Relaxed structures from a DFT study of Rh on Si's site in Si (Fd-3m)

They can include metastable forms, forms that only their symmetry keeps from distorting, and reference structures, such as a clean host or a free molecule. Many lattices were held, and may come from another functional. Learned potentials proposed many of the starting structures, and made any amorphous part.

A supercell with the defect (1 Rh and 215 Si atoms, charge -1), relaxed in r2SCAN:
216
Lattice="16.3327 0 0 0 0 16.3327 0 -16.3327 0" pbc="T T T"
Si 0.68 -15.657 0.675
Si 6.122 -15.657 0.663
Si 11.566 -15.657 0.676
Si 3.401 -12.936 0.666
Si 8.841 -12.935 0.671
Si 14.29 -12.936 0.672
Si 0.678 -10.217 0.669
Si 6.122 -10.211 0.677
Si 11.565 -10.214 0.676
Si 3.398 -7.487 0.682
Si 8.844 -7.488 0.682
Si 14.286 -7.508 0.702
Si 0.681 -4.767 0.687
Si 6.121 -4.764 0.686
Si 11.562 -4.765 0.692
Si 3.408 -2.044 0.684
Si 8.837 -2.042 0.689
Si 14.29 -2.045 0.682
Si 4.77 -14.291 2.027
Si 10.204 -14.293 2.033
Si 15.655 -14.291 2.035
Si 2.046 -11.569 2.029
Si 7.487 -11.569 2.036
Si 12.932 -11.57 2.035
Si 4.764 -8.845 2.04
Si 10.21 -8.846 2.041
Si 15.655 -8.848 2.043
Si 2.044 -6.119 2.049
Si 7.486 -6.123 2.045
Si 12.93 -6.125 2.05
Si 15.654 -3.401 2.045
Si 2.045 -0.679 2.039
Si 7.476 -0.681 2.045
Si 12.929 -0.68 2.04
Si 4.767 -3.399 2.052
Si 10.201 -3.401 2.05
Si 8.848 -15.652 3.404
Si 3.413 -15.65 3.393
Si 14.292 -15.649 3.399
Si 0.683 -12.924 3.391
Si 6.125 -12.93 3.397
Si 11.563 -12.93 3.393
Si 3.4 -10.204 3.399
Si 8.845 -10.206 3.401
Si 14.288 -10.19 3.385
Si 0.678 -7.474 3.412
Si 6.122 -7.482 3.405
Si 11.565 -7.482 3.409
Si 3.4 -4.756 3.414
Si 8.841 -4.76 3.413
Si 14.291 -4.759 3.409
Si 0.681 -2.036 3.405
Si 6.121 -2.036 3.418
Si 11.569 -2.039 3.407
Si 2.055 -14.283 4.745
Si 15.66 -11.528 4.723
Si 7.486 -14.29 4.762
Si 12.93 -14.282 4.753
Si 4.767 -11.564 4.758
Si 10.209 -11.566 4.761
Si 2.046 -8.834 4.764
Si 7.487 -8.841 4.764
Si 12.932 -8.84 4.764
Si 4.766 -6.115 4.77
Si 10.208 -6.116 4.773
Si 15.652 -6.103 4.784
Si 2.037 -3.391 4.778
Si 7.489 -3.394 4.779
Si 12.934 -3.393 4.769
Si 4.753 -0.678 4.777
Si 10.219 -0.673 4.773
Si 15.656 -0.671 4.763
Si 6.126 -15.65 6.127
Si 0.692 -15.63 6.106
Si 11.591 -15.649 6.138
Si 3.408 -12.925 6.12
Si 8.849 -12.929 6.124
Si 14.282 -12.859 6.053
Si 0.683 -10.196 6.119
Si 6.125 -10.202 6.124
Si 11.563 -10.198 6.125
Si 3.401 -7.471 6.131
Si 8.841 -7.476 6.13
Si 14.29 -7.478 6.131
Si 11.575 -4.756 6.133
Si 6.117 -4.75 6.137
Si 3.376 -2.02 6.149
Si 8.862 -2.037 6.14
Si 14.294 -2.031 6.129
Si 0.67 -4.726 6.161
Si 15.676 -14.173 7.368
Si 4.763 -14.29 7.485
Si 10.217 -14.289 7.484
Si 7.486 -11.567 7.484
Si 12.93 -11.558 7.477
Si 2.055 -11.55 7.478
Si 4.77 -8.832 7.486
Si 10.203 -8.838 7.488
Si 15.655 -8.84 7.486
Si 2.036 -6.108 7.495
Si 7.489 -6.107 7.493
Si 12.935 -6.116 7.497
Si 4.745 -3.388 7.496
Si 10.244 -3.381 7.508
Si 15.644 -3.345 7.542
Si 1.991 -0.672 7.519
Si 7.49 -0.678 7.491
Si 12.997 -0.642 7.512
Si 14.469 -15.551 8.746
Si 3.388 -15.644 8.838
Si 0.692 -12.91 8.825
Si 6.127 -12.933 8.845
Si 11.591 -12.943 8.843
Si 3.413 -10.198 8.844
Si 8.848 -10.209 8.847
Si 14.292 -10.204 8.844
Si 8.861 -15.655 8.85
Si 0.68 -7.48 8.852
Si 6.122 -7.468 8.851
Si 11.566 -7.481 8.851
Si 8.861 -4.751 8.853
Si 14.288 -4.753 8.863
Si 3.364 -4.726 8.865
Si 6.119 -2.035 8.852
Si 11.632 -2.026 8.871
Si 0.551 -1.881 8.966
Si 1.991 -14.324 10.199
Si 7.49 -14.296 10.205
Si 12.996 -14.317 10.17
Si 4.753 -11.582 10.205
Si 10.219 -11.578 10.201
Si 15.656 -11.568 10.198
Si 7.476 -8.851 10.209
Si 2.045 -8.844 10.207
Si 12.929 -8.846 10.207
Si 4.747 -6.104 10.209
Si 10.201 -6.13 10.218
Si 15.653 -6.121 10.215
Si 7.489 -3.395 10.209
Si 1.97 -3.344 10.21
Si 4.746 -0.678 10.205
Si 10.235 -0.681 10.208
Rh 15.379 -0.698 10.225
Si 12.959 -3.406 10.261
Si 0.551 -15.772 11.408
Si 3.376 -12.954 11.548
Si 6.119 -15.657 11.562
Si 11.632 -15.676 11.554
Si 8.862 -12.945 11.565
Si 14.294 -12.934 11.558
Si 0.681 -10.21 11.564
Si 6.121 -10.224 11.564
Si 11.569 -10.212 11.567
Si 3.408 -7.489 11.572
Si 8.837 -7.494 11.57
Si 14.29 -7.487 11.572
Si 0.678 -4.768 11.586
Si 6.123 -4.758 11.57
Si 11.565 -4.774 11.576
Si 3.383 -2.043 11.57
Si 8.859 -2.04 11.567
Si 14.37 -2.17 11.697
Si 4.745 -14.301 12.916
Si 10.244 -14.313 12.908
Si 15.644 -14.347 12.872
Si 2.037 -11.583 12.918
Si 7.489 -11.584 12.921
Si 12.934 -11.574 12.921
Si 4.767 -8.857 12.926
Si 10.201 -8.855 12.928
Si 15.654 -8.85 12.928
Si 2.046 -6.131 12.931
Si 7.48 -6.126 12.93
Si 12.925 -6.137 12.941
Si 4.756 -3.398 12.926
Si 10.209 -3.408 12.936
Si 1.97 -0.683 12.871
Si 7.489 -0.681 12.923
Si 12.959 -0.733 12.933
Si 15.651 -3.514 13.042
Si 3.364 -15.67 14.254
Si 8.861 -15.658 14.278
Si 14.289 -15.668 14.28
Si 0.671 -12.966 14.253
Si 6.117 -12.943 14.277
Si 11.576 -12.938 14.284
Si 3.4 -10.22 14.283
Si 8.841 -10.218 14.287
Si 14.291 -10.214 14.286
Si 0.681 -7.492 14.295
Si 6.121 -7.491 14.291
Si 11.562 -7.498 14.293
Si 3.403 -4.765 14.293
Si 8.842 -4.766 14.293
Si 0.678 -2.059 14.295
Si 6.123 -2.042 14.285
Si 11.565 -2.048 14.301
Si 14.28 -4.837 14.364
Si 2.036 -14.3 15.635
Si 7.489 -14.298 15.634
Si 12.935 -14.302 15.644
Si 4.766 -11.575 15.642
Si 10.208 -11.578 15.644
Si 15.652 -11.589 15.63
Si 2.044 -8.855 15.647
Si 4.747 -0.682 15.631
Si 15.653 -0.688 15.648
Si 7.486 -8.851 15.65
Si 12.93 -8.855 15.653
Si 15.654 -6.169 15.696
Si 4.762 -6.127 15.654
Si 10.207 -6.127 15.654
Si 2.046 -3.403 15.658
Si 7.48 -3.402 15.654
Si 12.925 -3.413 15.664
Si 10.201 -0.691 15.658
